Relaxed structures from a DFT study of the etch step (*Ge)2(*GeH)Si(OH) + H2O(g) + H2O(g) → (*Ge)(*GeH)Si(OH)2 + *GeH + H2O(g) (H2O breaking the Si-Ge back bond, with a second H2O as the proton's relay) on Si0.5Ge0.5(100)-(2×1), with one H on each dimer atom

They can include metastable forms, forms that only their symmetry keeps from distorting, and reference structures, such as a clean host or a free molecule. Many lattices were held, and may come from another functional. Learned potentials proposed many of the starting structures, and made any amorphous part.

A slab (28 Ge, 28 H, 3 O and 28 Si atoms), relaxed in r2SCAN+rVV10 with the first 32 atoms held:
87
Lattice="11.0667 0 0 0 11.0667 0 0 0 27.5" pbc="T T F"
H 3.598 0.842 6.015
H 9.121 0.841 6.005
H 4.704 1.916 6.021
H 10.257 1.954 6.036
H 0.807 3.582 6.037
H 6.372 3.599 6.017
H 1.93 4.685 6.029
H 7.483 4.721 6.046
H 9.133 6.326 6.044
H 3.584 6.371 6
H 4.724 7.489 6.036
H 10.237 7.505 6.044
H 0.831 9.102 6.049
H 6.342 9.119 6.042
H 1.928 10.234 6.017
H 7.467 10.225 6.018
Ge 2.767 0 6.959
Ge 8.3 0 6.959
Si 0 2.767 6.959
Ge 5.533 2.767 6.959
Ge 2.767 5.533 6.959
Si 8.3 5.533 6.959
Si 0 8.3 6.959
Si 5.533 8.3 6.959
Si 1.383 1.383 8.343
Ge 6.917 1.383 8.343
Si 4.15 4.15 8.343
Ge 9.683 4.15 8.343
Si 1.383 6.917 8.343
Si 6.917 6.917 8.343
Ge 4.15 9.683 8.343
Ge 9.683 9.683 8.343
Si 2.719 2.807 9.672
Si 0.051 5.512 9.706
Ge 5.544 5.529 9.727
Ge 2.759 8.277 9.745
Si 8.254 8.297 9.691
Si 5.55 11.043 9.718
Ge 11.065 0.05 9.762
Ge 8.335 2.743 9.793
Ge 4.115 1.384 10.983
Ge 9.657 6.891 10.996
Si 1.36 4.123 11.136
Si 6.947 4.168 11.081
Si 1.4 9.707 11.054
Si 9.717 1.401 11.237
Ge 4.174 6.917 11.226
Ge 6.905 9.659 11.179
Ge 5.531 2.774 12.364
Si 8.287 5.542 12.404
Ge 11.039 8.341 12.352
Si 2.769 11.054 12.361
Si 0.031 2.766 12.595
Ge 2.736 5.484 12.601
Ge 8.337 11.061 12.638
Si 5.544 8.296 12.665
Si 1.457 1.285 13.822
Si 4.084 9.774 13.844
Ge 6.824 1.438 13.932
Ge 4.229 4.082 13.947
Ge 9.635 4.224 13.914
Si 6.988 6.832 13.895
Ge 1.287 6.989 13.882
Si 9.771 9.612 13.919
Si 4.991 0.456 15.116
Ge 3.254 2.181 15.146
Si 10.571 6.053 15.145
Ge 8.819 7.781 15.148
Ge 2.254 8.872 15.112
Si 0.502 10.594 15.068
Ge 7.746 3.31 15.198
Si 6.044 5.074 15.16
H 5.342 0.044 16.506
H 5.607 5.472 16.523
H 0.166 11.002 16.466
H 2.818 2.522 16.591
H 8.133 2.887 16.631
H 8.417 8.22 16.576
H 2.64 8.508 16.569
O 0.086 5.611 16.657
H 0.902 6.059 16.907
O 8.156 5.517 17.496
H 10.648 4.293 17.823
H 8.315 6.356 17.939
H 8.73 4.875 17.962
H 10.103 2.912 18.243
O 10.127 3.835 18.509

A slab (28 Ge, 28 H, 3 O and 28 Si atoms), relaxed in r2SCAN+rVV10 with the first 32 atoms held:
87
Lattice="11.0667 0 0 0 11.0667 0 0 0 27.5" pbc="T T F"
H 3.598 0.842 6.015
H 9.121 0.841 6.005
H 4.704 1.916 6.021
H 10.257 1.954 6.036
H 0.807 3.582 6.037
H 6.372 3.599 6.017
H 1.93 4.685 6.029
H 7.483 4.721 6.046
H 9.133 6.326 6.044
H 3.584 6.371 6
H 4.724 7.489 6.036
H 10.237 7.505 6.044
H 0.831 9.102 6.049
H 6.342 9.119 6.042
H 1.928 10.234 6.017
H 7.467 10.225 6.018
Ge 2.767 0 6.959
Ge 8.3 0 6.959
Si 0 2.767 6.959
Ge 5.533 2.767 6.959
Ge 2.767 5.533 6.959
Si 8.3 5.533 6.959
Si 0 8.3 6.959
Si 5.533 8.3 6.959
Si 1.383 1.383 8.343
Ge 6.917 1.383 8.343
Si 4.15 4.15 8.343
Ge 9.683 4.15 8.343
Si 1.383 6.917 8.343
Si 6.917 6.917 8.343
Ge 4.15 9.683 8.343
Ge 9.683 9.683 8.343
Si 2.721 2.822 9.673
Si 0.056 5.514 9.706
Ge 5.51 5.546 9.733
Si 8.265 8.302 9.689
Si 5.55 11.049 9.716
Ge 0.011 0.015 9.758
Ge 8.325 2.752 9.785
Ge 2.747 8.28 9.754
Ge 4.113 1.396 10.976
Ge 9.682 6.909 10.997
Si 1.36 4.131 11.147
Si 6.922 4.181 11.06
Si 1.388 9.677 11.102
Si 9.716 1.376 11.182
Ge 6.91 9.664 11.167
Ge 4.124 6.917 11.264
Si 8.282 5.557 12.346
Si 2.773 0.003 12.351
Ge 5.523 2.794 12.367
Si 0.035 2.708 12.522
Ge 11.038 8.301 12.45
Ge 8.338 0.023 12.618
Si 5.55 8.301 12.641
Ge 2.665 5.503 12.703
Ge 9.591 4.129 13.733
Si 1.471 1.309 13.819
Si 7.01 6.845 13.848
Si 4.132 9.817 13.799
Ge 6.845 1.473 13.93
Si 9.764 9.674 13.926
Ge 4.234 4.101 13.972
Ge 1.247 7.017 14.111
H 10.533 5.109 14.458
Si 5.033 0.465 15.103
Ge 3.289 2.176 15.142
Si 6.09 5.093 15.129
Ge 2.347 8.952 15.105
Si 0.539 10.625 15.061
Ge 7.799 3.34 15.181
Ge 8.659 7.964 15.193
Si 10.68 6.839 15.945
O 11.002 2.669 16.366
H 5.372 0.032 16.49
H 10.856 3.623 16.493
H 5.751 5.513 16.52
H 8.004 8.54 16.474
H 0.214 10.979 16.478
H 2.869 2.488 16.605
H 8.221 2.987 16.618
H 2.782 8.696 16.566
H 0.835 2.519 16.677
O 10.539 5.411 16.788
H 0.149 8.752 17.096
O 0.112 7.796 17.205
H 10.585 5.578 17.738

A slab (28 Ge, 28 H, 3 O and 28 Si atoms), relaxed in r2SCAN+rVV10 with the first 32 atoms held:
87
Lattice="11.0667 0 0 0 11.0667 0 0 0 27.5" pbc="T T F"
H 3.598 0.842 6.015
H 9.121 0.841 6.005
H 4.704 1.916 6.021
H 10.257 1.954 6.036
H 0.807 3.582 6.037
H 6.372 3.599 6.017
H 1.93 4.685 6.029
H 7.483 4.721 6.046
H 9.133 6.326 6.044
H 3.584 6.371 6
H 4.724 7.489 6.036
H 10.237 7.505 6.044
H 0.831 9.102 6.049
H 6.342 9.119 6.042
H 1.928 10.234 6.017
H 7.467 10.225 6.018
Ge 2.767 0 6.959
Ge 8.3 0 6.959
Si 0 2.767 6.959
Ge 5.533 2.767 6.959
Ge 2.767 5.533 6.959
Si 8.3 5.533 6.959
Si 0 8.3 6.959
Si 5.533 8.3 6.959
Si 1.383 1.383 8.343
Ge 6.917 1.383 8.343
Si 4.15 4.15 8.343
Ge 9.683 4.15 8.343
Si 1.383 6.917 8.343
Si 6.917 6.917 8.343
Ge 4.15 9.683 8.343
Ge 9.683 9.683 8.343
Si 2.723 2.809 9.674
Si 0.054 5.512 9.706
Ge 5.536 5.531 9.725
Ge 2.754 8.277 9.746
Si 8.254 8.303 9.689
Si 5.549 11.047 9.718
Ge 0 0.044 9.763
Ge 8.334 2.741 9.792
Ge 4.117 1.387 10.99
Ge 9.663 6.9 10.989
Si 1.369 4.126 11.139
Si 6.936 4.165 11.07
Si 1.394 9.699 11.064
Si 9.72 1.399 11.232
Ge 4.16 6.913 11.227
Ge 6.904 9.666 11.177
Ge 5.531 2.782 12.379
Si 8.278 5.547 12.367
Ge 11.046 8.324 12.377
Si 2.767 11.052 12.36
Si 0.037 2.765 12.581
Ge 2.728 5.49 12.629
Si 5.532 8.3 12.647
Ge 8.342 11.065 12.639
Si 1.458 1.286 13.822
Si 4.082 9.772 13.839
Ge 6.835 1.442 13.94
Ge 9.645 4.248 13.855
Si 6.981 6.841 13.852
Ge 1.283 6.981 13.94
Si 9.768 9.613 13.926
Ge 4.222 4.078 13.976
Si 5.006 0.441 15.109
Si 6.066 5.085 15.133
Ge 8.784 7.787 15.131
Ge 2.262 8.877 15.131
Si 0.504 10.595 15.071
Ge 3.268 2.155 15.152
Ge 7.786 3.333 15.166
Si 10.522 6.057 15.162
H 5.351 0.025 16.5
H 5.734 5.498 16.528
H 0.167 11.021 16.468
H 2.858 2.431 16.612
H 8.203 2.982 16.616
H 8.356 8.157 16.568
H 2.661 8.543 16.588
O 10.856 5.628 16.717
H 0.747 5.627 16.975
H 0.324 2.273 17.273
H 10.905 3.736 17.386
O 2.29 5.082 17.381
H 1.914 4.208 17.621
O 0.445 3.085 17.778
H 2.707 5.423 18.178

A slab (28 Ge, 28 H, 3 O and 28 Si atoms), relaxed in r2SCAN+rVV10 with the first 32 atoms held:
87
Lattice="11.0667 0 0 0 11.0667 0 0 0 27.5" pbc="T T F"
H 3.598 0.842 6.015
H 9.121 0.841 6.005
H 4.704 1.916 6.021
H 10.257 1.954 6.036
H 0.807 3.582 6.037
H 6.372 3.599 6.017
H 1.93 4.685 6.029
H 7.483 4.721 6.046
H 9.133 6.326 6.044
H 3.584 6.371 6
H 4.724 7.489 6.036
H 10.237 7.505 6.044
H 0.831 9.102 6.049
H 6.342 9.119 6.042
H 1.928 10.234 6.017
H 7.467 10.225 6.018
Ge 2.767 0 6.959
Ge 8.3 0 6.959
Si 0 2.767 6.959
Ge 5.533 2.767 6.959
Ge 2.767 5.533 6.959
Si 8.3 5.533 6.959
Si 0 8.3 6.959
Si 5.533 8.3 6.959
Si 1.383 1.383 8.343
Ge 6.917 1.383 8.343
Si 4.15 4.15 8.343
Ge 9.683 4.15 8.343
Si 1.383 6.917 8.343
Si 6.917 6.917 8.343
Ge 4.15 9.683 8.343
Ge 9.683 9.683 8.343
Si 2.721 2.811 9.672
Si 0.053 5.513 9.706
Ge 5.535 5.533 9.726
Ge 2.754 8.279 9.746
Si 8.255 8.302 9.689
Si 5.549 11.047 9.718
Ge 0 0.041 9.765
Ge 8.333 2.741 9.792
Ge 4.115 1.39 10.986
Ge 9.664 6.901 10.992
Si 1.368 4.129 11.137
Si 6.936 4.166 11.07
Si 1.393 9.696 11.069
Si 9.717 1.396 11.233
Ge 4.162 6.918 11.228
Ge 6.906 9.667 11.177
Ge 5.532 2.778 12.375
Si 8.277 5.547 12.369
Ge 11.051 8.315 12.384
Si 2.766 11.058 12.357
Si 0.036 2.763 12.576
Ge 2.725 5.496 12.625
Ge 8.341 11.061 12.644
Si 5.536 8.304 12.65
Si 1.45 1.285 13.821
Ge 9.637 4.233 13.85
Si 4.082 9.78 13.835
Ge 6.83 1.44 13.943
Si 6.987 6.843 13.858
Si 9.774 9.609 13.927
Ge 4.224 4.083 13.961
Ge 1.282 6.969 13.957
Si 4.996 0.449 15.117
Ge 3.257 2.168 15.143
Si 6.07 5.078 15.126
Ge 8.8 7.781 15.136
Ge 2.266 8.879 15.119
Si 0.505 10.594 15.075
Ge 7.785 3.325 15.172
Si 10.517 6.02 15.164
H 5.333 0.036 16.511
H 5.727 5.484 16.523
H 0.172 11.006 16.472
H 2.823 2.493 16.597
H 8.194 2.979 16.621
H 8.37 8.151 16.576
H 2.697 8.583 16.576
O 10.87 5.463 16.676
H 1.778 5.076 16.752
O 2.633 5.512 16.911
H 3.253 4.806 17.121
H 0.041 6.146 17.355
H 1.81 6.763 18.066
H 1.021 8.076 18.244
O 0.972 7.129 18.409

A slab (28 Ge, 28 H, 3 O and 28 Si atoms), relaxed in r2SCAN+rVV10 with the first 32 atoms held:
87
Lattice="11.0667 0 0 0 11.0667 0 0 0 27.5" pbc="T T F"
H 3.598 0.842 6.015
H 9.121 0.841 6.005
H 4.704 1.916 6.021
H 10.257 1.954 6.036
H 0.807 3.582 6.037
H 6.372 3.599 6.017
H 1.93 4.685 6.029
H 7.483 4.721 6.046
H 9.133 6.326 6.044
H 3.584 6.371 6
H 4.724 7.489 6.036
H 10.237 7.505 6.044
H 0.831 9.102 6.049
H 6.342 9.119 6.042
H 1.928 10.234 6.017
H 7.467 10.225 6.018
Ge 2.767 0 6.959
Ge 8.3 0 6.959
Si 0 2.767 6.959
Ge 5.533 2.767 6.959
Ge 2.767 5.533 6.959
Si 8.3 5.533 6.959
Si 0 8.3 6.959
Si 5.533 8.3 6.959
Si 1.383 1.383 8.343
Ge 6.917 1.383 8.343
Si 4.15 4.15 8.343
Ge 9.683 4.15 8.343
Si 1.383 6.917 8.343
Si 6.917 6.917 8.343
Ge 4.15 9.683 8.343
Ge 9.683 9.683 8.343
Si 2.723 2.808 9.676
Si 0.055 5.511 9.708
Ge 5.531 5.533 9.725
Ge 2.75 8.28 9.745
Si 8.256 8.302 9.689
Si 5.548 11.048 9.718
Ge 0.001 0.044 9.764
Ge 8.335 2.743 9.79
Ge 4.115 1.384 10.994
Ge 9.665 6.9 10.991
Si 1.369 4.125 11.143
Si 6.934 4.164 11.065
Si 1.394 9.698 11.069
Si 9.73 1.41 11.231
Ge 4.145 6.907 11.226
Ge 6.904 9.666 11.172
Ge 5.528 2.788 12.377
Si 8.279 5.541 12.364
Ge 11.059 8.31 12.384
Si 2.762 11.055 12.368
Ge 8.349 0.007 12.621
Si 0.05 2.766 12.599
Ge 2.724 5.476 12.647
Si 5.519 8.297 12.631
Si 1.473 1.293 13.849
Si 6.956 6.831 13.828
Si 4.081 9.763 13.832
Ge 6.842 1.44 13.923
Ge 9.642 4.239 13.867
Si 9.782 9.637 13.901
Ge 4.222 4.068 13.99
Ge 1.286 6.966 13.975
Si 5.031 0.419 15.097
Si 6.059 5.085 15.138
Si 10.456 6.102 15.131
Ge 8.741 7.833 15.073
Ge 2.265 8.877 15.138
Si 0.51 10.596 15.077
Ge 3.305 2.131 15.169
Ge 7.775 3.332 15.162
O 2.515 5.158 16.537
H 5.746 5.51 16.531
H 8.355 8.157 16.542
H 0.155 10.998 16.475
H 5.392 11.06 16.482
H 2.944 2.394 16.643
H 8.19 2.979 16.615
O 0.375 3.118 16.59
H 1.992 4.346 16.635
H 2.667 8.549 16.597
O 10.688 5.736 16.768
H 10.874 3.841 16.902
H 1.935 5.833 16.906
H 0.065 2.313 17.016
H 10.119 6.246 17.355

A slab (28 Ge, 28 H, 3 O and 28 Si atoms), relaxed in r2SCAN+rVV10 with the first 32 atoms held:
87
Lattice="11.0667 0 0 0 11.0667 0 0 0 27.5" pbc="T T F"
H 3.598 0.842 6.015
H 9.121 0.841 6.005
H 4.704 1.916 6.021
H 10.257 1.954 6.036
H 0.807 3.582 6.037
H 6.372 3.599 6.017
H 1.93 4.685 6.029
H 7.483 4.721 6.046
H 9.133 6.326 6.044
H 3.584 6.371 6
H 4.724 7.489 6.036
H 10.237 7.505 6.044
H 0.831 9.102 6.049
H 6.342 9.119 6.042
H 1.928 10.234 6.017
H 7.467 10.225 6.018
Ge 2.767 0 6.959
Ge 8.3 0 6.959
Si 0 2.767 6.959
Ge 5.533 2.767 6.959
Ge 2.767 5.533 6.959
Si 8.3 5.533 6.959
Si 0 8.3 6.959
Si 5.533 8.3 6.959
Si 1.383 1.383 8.343
Ge 6.917 1.383 8.343
Si 4.15 4.15 8.343
Ge 9.683 4.15 8.343
Si 1.383 6.917 8.343
Si 6.917 6.917 8.343
Ge 4.15 9.683 8.343
Ge 9.683 9.683 8.343
Si 2.719 2.808 9.672
Si 0.051 5.512 9.706
Ge 5.541 5.532 9.727
Ge 2.757 8.279 9.745
Si 8.253 8.299 9.691
Si 5.55 11.043 9.718
Ge 11.064 0.05 9.763
Ge 8.334 2.744 9.794
Ge 4.114 1.384 10.982
Ge 9.657 6.892 10.995
Si 1.36 4.123 11.135
Si 6.945 4.17 11.08
Si 1.398 9.706 11.056
Si 9.714 1.401 11.238
Ge 4.171 6.92 11.226
Ge 6.904 9.662 11.18
Ge 5.531 2.774 12.362
Si 8.285 5.544 12.403
Ge 11.037 8.34 12.355
Si 2.768 11.055 12.361
Si 0.029 2.766 12.593
Ge 2.734 5.486 12.601
Ge 8.334 11.063 12.642
Si 5.544 8.298 12.666
Si 1.455 1.287 13.822
Si 4.083 9.777 13.844
Ge 6.821 1.441 13.937
Ge 4.229 4.084 13.945
Ge 9.635 4.227 13.909
Si 6.988 6.834 13.895
Ge 1.287 6.988 13.887
Si 9.769 9.61 13.921
Si 4.986 0.459 15.118
Ge 3.25 2.186 15.146
Si 10.571 6.05 15.149
Ge 2.253 8.874 15.111
Si 0.5 10.595 15.067
Ge 7.749 3.318 15.197
Si 6.043 5.078 15.159
Ge 8.816 7.78 15.154
H 5.336 0.045 16.509
H 5.601 5.474 16.521
H 0.165 11.002 16.466
H 2.814 2.528 16.591
H 8.132 2.902 16.632
H 8.418 8.219 16.582
H 2.641 8.516 16.568
O 0.082 5.592 16.659
H 0.916 6.004 16.908
O 8.126 5.525 17.537
H 10.617 4.312 17.843
H 8.704 4.882 17.996
H 8.273 6.358 17.994
H 10.062 2.929 18.237
O 10.101 3.846 18.526

A slab (28 Ge, 26 H, 2 O and 28 Si atoms), relaxed in r2SCAN+rVV10 with the first 32 atoms held:
84
Lattice="11.0667 0 0 0 11.0667 0 0 0 27.5" pbc="T T F"
H 3.598 0.842 6.015
H 9.121 0.841 6.005
H 4.704 1.916 6.021
H 10.257 1.954 6.036
H 0.807 3.582 6.037
H 6.372 3.599 6.017
H 1.93 4.685 6.029
H 7.483 4.721 6.046
H 9.133 6.326 6.044
H 3.584 6.371 6
H 4.724 7.489 6.036
H 10.237 7.505 6.044
H 0.831 9.102 6.049
H 6.342 9.119 6.042
H 1.928 10.234 6.017
H 7.467 10.225 6.018
Ge 2.767 0 6.959
Ge 8.3 0 6.959
Si 0 2.767 6.959
Ge 5.533 2.767 6.959
Ge 2.767 5.533 6.959
Si 8.3 5.533 6.959
Si 0 8.3 6.959
Si 5.533 8.3 6.959
Si 1.383 1.383 8.343
Ge 6.917 1.383 8.343
Si 4.15 4.15 8.343
Ge 9.683 4.15 8.343
Si 1.383 6.917 8.343
Si 6.917 6.917 8.343
Ge 4.15 9.683 8.343
Ge 9.683 9.683 8.343
Si 2.724 2.823 9.673
Si 0.058 5.514 9.705
Ge 5.511 5.545 9.734
Si 8.267 8.301 9.689
Si 5.552 11.048 9.716
Ge 0.013 0.009 9.757
Ge 8.325 2.751 9.784
Ge 2.75 8.277 9.757
Ge 4.119 1.398 10.975
Ge 9.691 6.914 10.997
Si 1.372 4.142 11.147
Si 6.925 4.181 11.061
Si 1.388 9.67 11.105
Si 9.712 1.365 11.172
Ge 6.909 9.66 11.167
Ge 4.127 6.917 11.271
Si 8.279 5.571 12.34
Si 2.783 11.062 12.343
Ge 5.525 2.798 12.372
Si 0.046 2.696 12.491
Ge 11.05 8.29 12.464
Ge 8.34 0.013 12.616
Ge 2.666 5.517 12.721
Si 5.554 8.3 12.651
Ge 9.6 4.122 13.685
Si 1.484 1.308 13.799
Si 4.132 9.819 13.808
Ge 6.84 1.459 13.926
Si 7.026 6.851 13.866
Si 9.765 9.664 13.927
Ge 4.236 4.1 13.978
Ge 1.235 7.011 14.153
H 10.568 5.072 14.421
Si 0.534 10.637 15.048
Si 5.019 0.476 15.112
Si 6.1 5.091 15.133
Ge 2.345 8.96 15.12
Ge 3.273 2.189 15.157
Ge 7.808 3.332 15.153
Ge 8.679 7.962 15.221
Si 10.683 6.826 16.03
H 10.307 4.637 16.387
H 5.367 0.039 16.495
H 5.78 5.489 16.534
H 7.988 8.569 16.467
H 0.196 11.045 16.45
H 2.814 2.507 16.598
H 8.28 2.985 16.585
H 2.779 8.733 16.585
O 10.548 5.43 16.873
H 0.153 8.753 17.115
O 0.143 7.8 17.244

A slab (28 Ge, 26 H, 2 O and 28 Si atoms), relaxed in r2SCAN+rVV10 with the first 32 atoms held:
84
Lattice="11.0667 0 0 0 11.0667 0 0 0 27.5" pbc="T T F"
H 3.598 0.842 6.015
H 9.121 0.841 6.006
H 4.704 1.916 6.021
H 10.257 1.954 6.036
H 0.807 3.582 6.037
H 6.372 3.599 6.017
H 1.93 4.685 6.029
H 7.483 4.721 6.046
H 9.133 6.326 6.044
H 3.584 6.371 6
H 4.724 7.488 6.036
H 10.237 7.505 6.044
H 0.831 9.102 6.049
H 6.342 9.119 6.042
H 1.928 10.234 6.017
H 7.467 10.225 6.018
Ge 2.767 0 6.959
Ge 8.3 0 6.959
Si 0 2.767 6.959
Ge 5.533 2.767 6.959
Ge 2.767 5.533 6.959
Si 8.3 5.533 6.959
Si 0 8.3 6.959
Si 5.533 8.3 6.959
Si 1.383 1.383 8.343
Ge 6.917 1.383 8.343
Si 4.15 4.15 8.343
Ge 9.683 4.15 8.343
Si 1.383 6.917 8.343
Si 6.917 6.917 8.343
Ge 4.15 9.683 8.343
Ge 9.683 9.683 8.343
Si 2.723 2.821 9.674
Si 0.057 5.516 9.707
Ge 5.513 5.545 9.734
Si 8.265 8.302 9.691
Si 5.552 11.047 9.718
Ge 0.012 0.012 9.757
Ge 8.326 2.75 9.784
Ge 2.748 8.278 9.756
Ge 4.117 1.395 10.979
Ge 9.69 6.917 11.001
Si 1.369 4.139 11.145
Si 6.925 4.179 11.061
Si 1.388 9.676 11.103
Si 9.712 1.368 11.177
Ge 6.909 9.661 11.173
Ge 4.129 6.918 11.265
Si 8.278 5.568 12.342
Ge 5.525 2.797 12.371
Si 2.781 11.06 12.35
Si 0.047 2.696 12.5
Ge 11.043 8.308 12.462
Ge 8.344 0.011 12.624
Ge 2.669 5.515 12.707
Si 5.547 8.301 12.652
Ge 9.591 4.116 13.696
Si 1.469 1.291 13.807
Si 4.121 9.809 13.82
Ge 6.835 1.454 13.927
Si 7.015 6.846 13.86
Si 9.767 9.671 13.949
Ge 4.229 4.096 13.975
Ge 1.244 7.017 14.122
H 10.546 5.072 14.447
Si 5.013 0.473 15.112
Si 6.091 5.088 15.13
Ge 2.327 8.963 15.136
Si 0.527 10.636 15.096
Ge 3.262 2.184 15.151
Ge 7.797 3.328 15.158
Ge 8.663 7.957 15.212
Si 10.673 6.811 15.959
H 0.197 0.028 16.475
H 5.363 0.044 16.497
H 10.41 4.616 16.454
H 5.771 5.493 16.53
H 7.991 8.525 16.485
H 2.814 2.506 16.595
H 8.271 2.985 16.591
H 2.794 8.696 16.587
O 10.611 5.452 16.885
O 0.068 7.957 17.054
H 0.636 7.664 17.775

A slab (28 Ge, 26 H, 2 O and 28 Si atoms), relaxed in r2SCAN+rVV10 with the first 32 atoms held:
84
Lattice="11.0667 0 0 0 11.0667 0 0 0 27.5" pbc="T T F"
H 3.598 0.842 6.015
H 9.121 0.841 6.005
H 4.704 1.916 6.021
H 10.257 1.954 6.036
H 0.807 3.582 6.037
H 6.372 3.599 6.017
H 1.93 4.685 6.029
H 7.483 4.721 6.046
H 9.133 6.326 6.044
H 3.584 6.371 6
H 4.724 7.489 6.036
H 10.237 7.505 6.044
H 0.831 9.102 6.049
H 6.342 9.119 6.042
H 1.928 10.234 6.017
H 7.467 10.225 6.018
Ge 2.767 0 6.959
Ge 8.3 0 6.959
Si 0 2.767 6.959
Ge 5.533 2.767 6.959
Ge 2.767 5.533 6.959
Si 8.3 5.533 6.959
Si 0 8.3 6.959
Si 5.533 8.3 6.959
Si 1.383 1.383 8.343
Ge 6.917 1.383 8.343
Si 4.15 4.15 8.343
Ge 9.683 4.15 8.343
Si 1.383 6.917 8.343
Si 6.917 6.917 8.343
Ge 4.15 9.683 8.343
Ge 9.683 9.683 8.343
Si 2.724 2.822 9.673
Si 0.058 5.515 9.705
Ge 5.512 5.543 9.732
Si 8.266 8.302 9.69
Si 5.552 11.047 9.716
Ge 0.012 0.013 9.757
Ge 8.326 2.749 9.784
Ge 2.75 8.277 9.755
Ge 4.12 1.399 10.976
Ge 9.684 6.909 10.998
Si 1.369 4.137 11.146
Si 6.922 4.177 11.058
Si 1.388 9.673 11.101
Si 9.713 1.368 11.18
Ge 6.909 9.662 11.17
Ge 4.13 6.917 11.266
Si 8.28 5.555 12.34
Si 2.782 11.063 12.344
Ge 5.527 2.796 12.374
Si 0.039 2.705 12.504
Ge 11.044 8.296 12.453
Ge 8.337 0.016 12.623
Ge 2.674 5.509 12.708
Si 5.553 8.299 12.65
Ge 9.602 4.131 13.714
Si 1.481 1.308 13.799
Si 4.134 9.822 13.807
Ge 6.847 1.471 13.936
Si 7.021 6.841 13.856
Si 9.763 9.662 13.93
Ge 4.237 4.097 13.978
Ge 1.25 7.014 14.119
H 10.561 5.115 14.406
Si 5.023 0.479 15.11
Si 6.102 5.086 15.134
Ge 2.345 8.958 15.112
Si 0.533 10.634 15.051
Ge 3.271 2.187 15.156
Ge 7.822 3.338 15.175
Ge 8.687 7.937 15.205
Si 10.695 6.775 15.958
H 5.364 0.037 16.493
H 5.77 5.502 16.528
H 8.023 8.515 16.481
H 0.199 11.039 16.455
H 2.816 2.504 16.598
H 8.267 2.972 16.605
H 2.772 8.711 16.577
O 10.545 5.317 16.712
H 0.207 8.66 17.125
O 0.139 7.706 17.229
H 10.657 5.397 17.666
